Relaxed point defects in Sn3O2F2 (C2/c)

Each is one defect in a periodic cell, named by the atoms that it adds and removes. Nearby atoms may have rearranged, and its site needn't be the most stable one. Unless it was free, the lattice is the bulk crystal's, which may come from another functional.

One interstitial H atom (F16HO16Sn24, charge +1), loosely relaxed in r2SCAN+rVV10:
57
Lattice="-0.9218 0 10.6604 -8.643 -2.4866 -5.9796 -0.4609 -9.9464 5.3302" pbc="T T T"
O -7.51 -2.568 -3.25
Sn -8.972 -8.614 -1.984
Sn -8.986 -3.686 -1.995
F -5.27 -3.179 -1.939
Sn -6.324 -6.341 -1.616
O -7.777 -7.465 -0.566
O -7.828 -2.469 -0.595
F -5.417 -6.967 0.432
F -5.509 -1.902 0.511
Sn -9.203 -11.25 0.781
Sn -6.54 -8.65 1.042
Sn -6.548 -3.657 0.978
Sn -2.695 -1.177 0.963
F -3.892 -4.456 1.572
O -7.985 -7.451 2.092
O -8.023 -2.421 2.06
O -1.557 -5.029 2.587
F -5.671 -2.934 3.041
F -5.64 -7.984 3.103
Sn -9.393 -3.62 3.321
Sn -9.394 -8.628 3.358
Sn -2.964 -8.79 3.59
Sn -6.754 -6.258 3.648
Sn -2.976 -3.803 3.635
Sn -6.836 -11.275 3.656
F -4.053 -10.438 4.27
F -4.141 -5.439 4.265
O -8.22 -7.402 4.743
O -1.595 -9.934 5.276
O -1.775 -4.968 5.255
H -7.26 -2.021 5.402
F -5.862 -6.901 5.768
F -5.93 -2.15 6.202
Sn -7.016 -8.579 6.279
Sn -3.218 -6.171 6.306
Sn -3.288 -1.254 6.298
Sn -0.579 -3.843 6.672
Sn -6.775 -3.98 6.784
F -4.326 -9.461 6.909
F -4.44 -4.488 6.979
O -8.451 -7.443 7.419
O -2.018 -10.016 7.93
O -2.015 -5.047 7.918
F -6.093 -7.969 8.414
Sn -7.174 -11.054 8.538
Sn -3.479 -8.823 8.986
Sn -3.36 -3.836 9.057
F -4.696 -10.455 9.599
F -4.581 -5.453 9.598
O -8.442 -11.944 10.065
O -2.296 -10.018 10.565
O -2.22 -5.007 10.588
Sn -3.709 -6.171 11.655
Sn -1.128 -8.824 11.921
Sn -1.046 -3.824 12.008
F -4.81 -9.461 12.25
O -2.487 -10.08 13.237

One interstitial H atom (F16HO16Sn24, charge -1), loosely relaxed in r2SCAN+rVV10:
57
Lattice="-0.9218 0 10.6604 -8.643 -2.4866 -5.9796 -0.4609 -9.9464 5.3302" pbc="T T T"
O -7.537 -2.414 -3.172
F -5.167 -2.933 -2.09
Sn -8.905 -8.58 -1.99
Sn -8.949 -3.642 -1.988
Sn -6.264 -6.251 -1.585
O -7.721 -7.443 -0.553
O -7.763 -2.531 -0.51
F -5.375 -6.97 0.499
F -5.447 -1.98 0.557
Sn -9.205 -11.275 0.681
Sn -9.16 -6.276 0.677
Sn -2.745 -1.164 0.945
Sn -6.528 -8.627 1.087
Sn -6.569 -3.687 1.083
F -3.836 -4.458 1.535
O -8.001 -7.423 2.111
O -8.012 -2.48 2.146
O -1.525 -5.057 2.57
F -5.652 -8.126 3.122
F -5.682 -3.045 3.187
Sn -9.415 -8.594 3.334
Sn -3.025 -8.738 3.601
Sn -2.897 -3.8 3.607
Sn -6.761 -6.235 3.733
Sn -6.795 -11.243 3.783
F -4.137 -10.426 4.181
F -4.065 -5.429 4.251
O -8.184 -7.575 4.777
H -8.062 -5.119 4.763
O -8.249 -2.51 4.811
O -1.796 -9.885 5.211
O -1.711 -4.924 5.23
F -5.872 -6.914 5.82
F -5.87 -1.968 5.786
Sn -9.658 -11.284 6.023
Sn -9.555 -6.205 5.956
Sn -3.176 -6.086 6.308
Sn -3.198 -1.148 6.279
Sn -7.012 -8.606 6.369
Sn -7.017 -3.662 6.412
F -4.328 -9.406 6.854
F -4.311 -4.408 6.877
O -8.403 -7.355 7.44
O -1.999 -9.994 7.874
O -1.989 -4.949 7.882
F -6.079 -7.951 8.51
Sn -3.423 -8.766 8.937
Sn -3.411 -3.752 8.964
Sn -7.247 -11.281 9.071
Sn -0.826 -1.161 9.334
F -4.556 -10.45 9.51
F -4.517 -5.462 9.532
O -2.212 -9.914 10.541
O -2.17 -4.889 10.543
Sn -3.585 -6.115 11.615
F -4.813 -9.413 12.141
O -2.495 -9.925 13.197

One interstitial H atom (F40HO40Sn60, atomic moments summing to 0.6 μB), relaxed in r2SCAN+rVV10:
141
Lattice="8.1821 2.4866 11.3098 -10.0256 2.4866 10.011 -0.9218 -9.9464 10.6604" pbc="T T T"
O -1.552 -0.025 2.552
O 1.097 0.024 2.756
Sn -0.344 -1.144 3.994
O -1.777 0.054 5.213
O 0.865 -0.007 5.415
Sn -3.216 -1.14 6.283
F 3.231 0.499 6.41
Sn -0.562 1.209 6.624
Sn -0.574 -3.792 6.667
F -4.377 0.514 6.889
Sn 2.073 -1.149 7.026
O -2.022 -4.966 7.905
O -2.01 0.058 7.865
O 0.617 -4.92 8.119
O 0.665 0.114 8.066
F -6.122 1.994 8.451
Sn -3.463 -3.76 8.949
Sn -3.466 1.188 8.961
F 2.991 -0.472 9.085
Sn -0.777 -1.103 9.248
Sn -0.824 -6.097 9.34
F -4.595 -0.501 9.536
Sn 1.815 -3.775 9.732
Sn 1.86 1.202 9.696
O -8.703 2.461 10.107
F 4.513 1.993 10.193
O -2.227 -0.024 10.529
O -2.259 -4.901 10.584
H -0.73 -2.486 10.728
O 0.42 -0.025 10.721
O 0.383 -4.992 10.798
F -6.345 -2.001 11.115
Sn -3.7 -6.172 11.591
Sn -3.679 -1.207 11.596
Sn -7.493 1.307 11.706
F 2.743 -4.471 11.785
F 2.762 0.482 11.764
Sn -1.031 -8.792 11.988
Sn -1.037 1.121 11.969
Sn -1.071 -3.883 12.074
F -4.839 -4.515 12.23
F -4.818 0.465 12.196
Sn 1.613 -1.186 12.343
Sn 5.424 1.314 12.259
Sn 1.616 -6.158 12.371
F 4.275 -1.987 12.864
O -2.513 -5.129 13.243
O -2.48 -0.064 13.202
O 0.165 0.005 13.401
O 0.166 -4.994 13.454
F -6.582 -2.982 13.786
F -6.578 1.984 13.765
Sn -3.912 -8.763 14.265
Sn -3.908 -3.84 14.278
Sn -3.914 1.151 14.264
F 2.528 -5.473 14.445
Sn -7.723 -1.312 14.39
F 2.516 -0.508 14.415
Sn -1.271 -1.183 14.643
Sn -1.263 -6.18 14.7
F -5.076 -5.476 14.908
Sn 5.186 -1.304 14.931
F -5.062 -0.513 14.869
Sn 1.391 -8.769 15.008
Sn 1.38 -3.81 15.045
Sn 1.377 1.161 15.02
F 4.042 -2.972 15.537
O -9.166 -2.511 15.453
F 4.049 2.007 15.532
O -2.702 -4.975 15.898
O -2.708 0.012 15.873
O -0.061 -5.01 16.108
O -0.062 -0.037 16.075
F -6.816 -6.965 16.454
O 6.398 -2.445 16.544
F -6.817 -1.984 16.462
Sn -4.15 -1.183 16.941
Sn -4.144 3.8 16.943
Sn -4.158 -6.153 16.965
F 2.292 -4.474 17.107
Sn -7.968 -3.646 17.069
F 2.292 0.488 17.084
Sn -1.503 -3.827 17.326
Sn -1.501 1.142 17.307
F -5.289 0.491 17.537
F -5.297 -4.48 17.562
Sn 4.959 -3.638 17.606
Sn 1.152 -6.146 17.713
Sn 1.145 -1.177 17.689
Sn 1.145 3.796 17.696
F 3.82 -6.961 18.19
F 3.82 -1.959 18.197
O -2.94 -0.034 18.543
O -2.943 -5.003 18.559
O -0.292 0.026 18.749
O -0.292 -4.94 18.768
F -7.064 -2.956 19.132
Sn -4.381 -3.797 19.618
Sn -4.379 1.173 19.601
Sn -8.185 -6.284 19.708
F 2.065 -5.453 19.767
F 2.063 -0.496 19.756
Sn -1.73 -6.125 19.99
Sn -1.733 -1.152 19.982
Sn -1.73 3.824 19.982
F -5.527 -5.465 20.216
F -5.527 -0.49 20.211
Sn 4.732 -6.278 20.255
Sn 0.915 -3.791 20.369
Sn 0.921 1.171 20.359
F 3.584 -2.949 20.843
O -3.169 -4.951 21.219
O -3.168 0.026 21.214
O -0.524 -5 21.426
O -0.521 -0.028 21.419
F -7.273 -6.967 21.773
O 5.941 -7.426 21.861
Sn -4.612 -6.148 22.28
Sn -4.609 -1.169 22.278
F 1.829 -4.477 22.433
Sn -1.958 1.153 22.65
Sn -1.963 -3.82 22.653
F -5.75 -4.473 22.876
Sn 0.682 -6.147 23.031
Sn 0.683 -1.175 23.033
F 3.352 -6.972 23.523
O -3.401 -4.999 23.88
O -3.401 -0.021 23.883
O -0.754 -4.94 24.088
O -0.754 0.031 24.091
Sn -4.839 -3.794 24.94
F 1.598 -5.467 25.093
Sn -2.193 -6.123 25.315
Sn -2.195 -1.144 25.323
F -5.971 -5.472 25.533
Sn 0.46 -3.798 25.697
O -3.626 -4.945 26.545
O -0.983 -5.001 26.752
Sn -2.418 -3.819 27.979
O -3.857 -4.999 29.207
O -1.212 -4.944 29.415
